Relaxed surfaces of GeW6Si (P4mm)

Miller indices refer to the conventional cell with roughly a = 3.2 Å, c = 11.9 Å. A slab's termination, or an adsorbate's site, needn't be the most stable one. Unless it was free, the lattice is the bulk crystal's, which may come from another functional.

A (001) slab (1 Ge, 1 Si and 6 W atoms), relaxed in r2SCAN with the first 4 atoms held:
8
Lattice="3.1964 0 0 0 3.1964 0 0 0 25.1937" pbc="T T F"
W 0 0 10.292
W 1.598 1.598 11.857
W 0 0 13.408
W 1.598 1.598 14.966
Ge 0 0 7.384
W 1.598 1.598 8.78
W 0 0 16.534
Si 1.598 1.598 17.714
